Relaxed surfaces of CoSi (P213)

Miller indices refer to the conventional cell with roughly a = 4.4 Å. A slab's termination, or an adsorbate's site, needn't be the most stable one. Unless it was free, the lattice is the bulk crystal's, which may come from another functional.

A (100) slab with Cl added as an adsorbate (ClCo16Si16), relaxed in RPBE with the first 16 atoms held:
33
Lattice="4.458 4.458 0 -4.458 4.458 0 0 0 21.6449" pbc="T T F"
Co -1.736 1.808 5.91
Si 0.505 2.619 5.87
Co -1.736 6.266 5.91
Si 0.505 7.078 5.87
Si -1.792 4.041 6.504
Si 2.666 4.041 6.504
Co -3.983 4.889 6.715
Co 0.475 4.889 6.715
Co -0.448 2.71 8.027
Si -2.638 6.274 8.041
Si 1.82 6.274 8.041
Co -0.448 7.168 8.027
Si -0.421 0.422 8.858
Co -2.693 3.985 8.917
Co 1.765 3.985 8.917
Si -0.421 4.88 8.858
Co -1.762 6.211 10.224
Co 2.69 6.214 10.222
Si 0.42 2.65 10.287
Si 0.418 7.111 10.278
Co 0.451 0.496 11.113
Si -1.821 4.049 11.104
Si 2.627 4.056 11.132
Co 0.454 4.923 11.129
Co -0.485 2.639 12.445
Co -0.478 7.151 12.4
Si 1.774 6.29 12.594
Si 1.792 1.842 12.65
Co -2.732 4.047 13.226
Co 1.676 4.082 13.332
Si -0.532 4.875 13.28
Si 3.972 4.852 13.343
Cl 2.829 4.55 15.331

A (110) slab with Cl added as an adsorbate (ClCo24Si24), relaxed in RPBE with the first 24 atoms held:
49
Lattice="4.458 6.3046 0 -4.458 6.3046 0 0 0 23.0762" pbc="T T F"
Si -2.695 6.458 5.817
Si 1.763 6.458 5.817
Co -0.489 0.695 6.413
Si -1.759 2.611 6.371
Co -0.489 6.999 6.413
Si -1.759 8.915 6.371
Co 0.521 3.083 7.064
Co 0.521 9.388 7.064
Co -1.777 4.765 7.218
Co 2.681 4.765 7.218
Si 0.404 5.275 7.756
Si 0.404 11.58 7.756
Co -2.708 7.206 8.014
Co 1.75 7.206 8.014
Si -0.42 1.581 8.526
Si -0.42 7.886 8.526
Si 1.819 3.18 8.907
Si 1.819 9.485 8.907
Co -0.477 3.836 9.512
Si -1.81 5.707 9.486
Si 2.648 5.707 9.486
Co -0.477 10.14 9.512
Co -3.983 6.299 10.152
Co 0.475 6.299 10.152
Co -1.754 7.887 10.423
Co 2.704 7.887 10.435
Si 0.414 2.165 11.088
Co -2.706 4.045 11.06
Co 1.749 4.039 11.067
Si 0.42 8.477 11.081
Si -0.411 4.706 11.655
Si -0.405 11.014 11.665
Si -2.636 6.289 12.033
Si 1.815 6.31 12.063
Co -0.486 0.691 12.636
Co -0.468 6.976 12.57
Si -1.799 8.919 12.781
Si 2.623 8.896 12.806
Co 0.483 3.153 13.34
Co 0.457 9.441 13.339
Co -1.703 4.78 13.494
Co 2.757 4.801 13.498
Si 0.453 5.261 14.204
Co -2.63 7.162 14.151
Co 1.665 7.164 14.211
Si 0.485 11.574 14.194
Si -0.184 1.544 14.733
Si -0.492 7.801 14.75
Cl 2.861 7.675 16.329

A (110) slab with Cl added as an adsorbate (ClCo24Si24), relaxed in RPBE with the first 24 atoms held:
49
Lattice="4.458 6.3046 0 -4.458 6.3046 0 0 0 23.0762" pbc="T T F"
Si -2.695 6.458 5.817
Si 1.763 6.458 5.817
Co -0.489 0.695 6.413
Si -1.759 2.611 6.371
Co -0.489 6.999 6.413
Si -1.759 8.915 6.371
Co 0.521 3.083 7.064
Co 0.521 9.388 7.064
Co -1.777 4.765 7.218
Co 2.681 4.765 7.218
Si 0.404 5.275 7.756
Si 0.404 11.58 7.756
Co -2.708 7.206 8.014
Co 1.75 7.206 8.014
Si -0.42 1.581 8.526
Si -0.42 7.886 8.526
Si 1.819 3.18 8.907
Si 1.819 9.485 8.907
Co -0.477 3.836 9.512
Si -1.81 5.707 9.486
Si 2.648 5.707 9.486
Co -0.477 10.14 9.512
Co -3.983 6.299 10.152
Co 0.475 6.299 10.152
Co -1.753 7.886 10.42
Co 2.702 7.884 10.422
Si 0.418 2.176 11.079
Co -2.703 4.047 11.064
Co 1.753 4.049 11.063
Si 0.422 8.48 11.087
Si -0.403 4.705 11.686
Si -0.412 11.014 11.672
Si -2.64 6.295 12.054
Si 1.797 6.291 12.058
Co -0.48 0.681 12.55
Co -0.485 7 12.572
Si -1.82 2.614 12.827
Si -1.832 8.932 12.795
Co 0.461 9.437 13.344
Co 0.449 3.118 13.356
Co -1.686 4.802 13.531
Co 2.75 4.811 13.536
Co -2.719 7.21 14.146
Co 1.705 7.156 14.143
Si 0.475 11.592 14.206
Si 0.469 5.154 14.51
Si -0.488 1.423 14.748
Si -0.484 7.787 14.729
Cl 0.285 4.972 16.632
